Relaxed structures from a DFT study of a free-standing (110) film of 6 cation layers cut from tetragonal (P42/nmc) Hf0.5Zr0.5O2; indexed on a 3.6 × 3.6 × 5.2 Å cell, Hf and Zr in alternate planes, with 2 × (O replaced by NH) on each face per 26 Å² cell

They can include metastable forms, forms that only their symmetry keeps from distorting, and reference structures, such as a clean host or a free molecule. Many lattices were held, and may come from another functional. Learned potentials proposed many of the starting structures, and made any amorphous part.

A film (4 H, 6 Hf, 4 N, 20 O and 6 Zr atoms), relaxed in r2SCAN+rVV10:
40
Lattice="5.0625 0 0 0 5.1806 0 0 0 30.9" pbc="T T F"
H 0.722 1.018 7.007
H 1.848 2.102 7.393
N 1.192 1.434 7.812
O 3.642 3.822 8.058
Zr 2.518 5.108 9.125
Hf 4.84 2.659 9.265
N 3.69 1.213 10.098
O 1.073 4.055 10.067
O 1.121 1.492 10.483
O 3.667 3.827 10.648
Zr 4.958 0.12 11.617
Hf 2.429 2.497 11.622
O 3.838 1.654 12.808
O 1.306 3.737 12.785
O 1.27 1.131 12.944
O 3.953 4.309 13.143
Hf 0.026 2.715 14.144
Zr 2.492 0.049 14.22
O 1.259 1.63 15.406
O 1.232 4.148 15.414
O 3.768 1.079 15.49
O 3.788 3.597 15.506
Zr 5.024 5.176 16.689
Hf 2.562 2.506 16.765
O 1.427 0.908 17.767
O 3.807 4.091 17.969
O 3.842 1.483 18.119
O 1.31 3.564 18.098
Hf 4.966 2.719 19.284
Zr 2.429 5.093 19.293
O 1.129 1.381 20.261
O 3.652 3.711 20.426
O 3.596 1.145 20.846
N 1.161 3.995 20.81
Hf 2.306 2.547 21.643
Zr 5.047 0.096 21.782
O 1.11 1.381 22.849
N 3.714 3.776 23.097
H 4.364 3.111 23.53
H 3.237 4.202 23.893

A film (4 H, 6 Hf, 4 N, 20 O and 6 Zr atoms), relaxed in r2SCAN+rVV10:
40
Lattice="5.0625 0 0 0 5.1806 0 0 0 30.9" pbc="T T F"
H 4.302 4.228 7.02
H 3.173 3.143 7.396
N 3.826 3.81 7.821
O 1.37 1.422 8.048
Zr 2.493 0.143 9.117
Hf 0.179 2.587 9.268
O 3.961 1.163 10.065
N 1.33 4.035 10.096
O 3.905 3.723 10.509
O 1.366 1.423 10.628
Hf 2.593 2.724 11.646
Zr 0.065 5.127 11.609
O 3.755 1.519 12.798
O 1.202 3.617 12.813
O 3.772 4.122 12.972
O 1.124 0.971 13.092
Hf 5.03 2.552 14.15
Zr 2.509 0.005 14.221
O 3.794 1.07 15.453
O 1.263 1.61 15.453
O 3.797 3.598 15.457
O 1.265 4.114 15.456
Zr 0.014 0.004 16.687
Hf 2.558 2.549 16.758
O 1.415 0.96 17.807
O 3.817 4.121 17.942
O 3.842 1.518 18.106
O 1.324 3.609 18.099
Hf 4.991 2.727 19.267
Zr 2.459 5.125 19.298
O 1.158 1.419 20.275
O 3.683 3.729 20.406
O 3.627 1.169 20.842
N 1.195 4.033 20.814
Hf 2.342 2.583 21.641
Zr 0.026 0.137 21.787
O 1.151 1.416 22.856
N 3.749 3.815 23.091
H 4.396 3.153 23.533
H 3.265 4.244 23.88

A film (4 H, 6 Hf, 4 N, 20 O and 6 Zr atoms), relaxed in r2SCAN+rVV10:
40
Lattice="5.0625 0 0 0 5.1806 0 0 0 31" pbc="T T F"
H 1.231 1.36 7.019
H 3.841 3.838 7.019
N 1.251 1.336 8.04
N 3.812 3.853 8.039
Zr 2.53 0.002 9.075
Hf 5.061 2.592 9.233
O 3.814 1.196 10.144
O 1.245 3.988 10.145
O 1.242 1.416 10.641
O 3.816 3.769 10.639
Zr 5.059 0.002 11.684
Hf 2.529 2.594 11.67
O 3.819 1.52 12.821
O 1.233 3.661 12.821
O 1.216 1.041 13.097
O 3.834 4.14 13.094
Hf 5.058 2.591 14.187
Zr 2.527 0.001 14.271
O 3.792 1.069 15.501
O 1.261 1.607 15.5
O 3.792 3.575 15.499
O 1.261 4.113 15.501
Zr 5.058 0.001 16.73
Hf 2.527 2.591 16.813
O 1.305 1.042 17.904
O 3.75 4.138 17.905
O 3.767 1.519 18.179
O 1.289 3.661 18.18
Zr 2.528 0 19.316
Hf 5.059 2.59 19.331
O 1.285 1.413 20.359
O 3.773 3.768 20.36
O 3.775 1.195 20.857
O 1.283 3.986 20.857
Hf 2.528 2.59 21.767
Zr 5.059 5.179 21.924
N 1.278 1.332 22.96
N 3.78 3.847 22.961
H 1.303 1.349 23.981
H 3.757 3.826 23.981

A film (4 H, 6 Hf, 4 N, 20 O and 6 Zr atoms), relaxed in r2SCAN+rVV10:
40
Lattice="5.0625 0 0 0 5.1806 0 0 0 31" pbc="T T F"
H 4.172 4.344 6.983
H 2.93 3.404 7.439
N 3.651 4.036 7.807
O 1.283 1.866 7.885
Zr 2.413 0.56 8.873
Hf 0.013 2.823 9.194
O 1.175 4.421 9.63
N 3.856 1.376 9.988
O 1.314 1.73 10.516
O 3.996 3.863 10.734
Zr 0.186 0.184 11.423
Hf 2.833 2.515 11.719
O 1.526 4.038 12.286
O 3.864 1.026 12.739
O 1.319 1.297 13.08
O 3.836 3.532 13.358
Zr 2.401 4.911 14.038
Hf 4.956 2.17 14.364
O 1.471 3.352 14.997
O 3.678 0.835 15.334
O 1.146 0.836 15.664
O 4.003 3.349 16.004
Hf 2.425 2.169 16.636
Zr 4.934 4.908 16.96
O 1.306 3.53 17.644
O 3.85 1.291 17.918
O 1.333 1.022 18.259
O 4.057 4.032 18.711
Hf 0.3 2.508 19.28
Zr 2.715 0.175 19.575
O 1.463 3.855 20.268
O 3.845 1.719 20.482
N 1.325 1.367 21.01
O 3.707 4.408 21.367
Hf 2.545 2.812 21.806
Zr 4.946 0.547 22.124
O 3.815 1.852 23.112
N 1.121 4.025 23.193
H 0.401 3.393 23.561
H 1.641 4.334 24.017
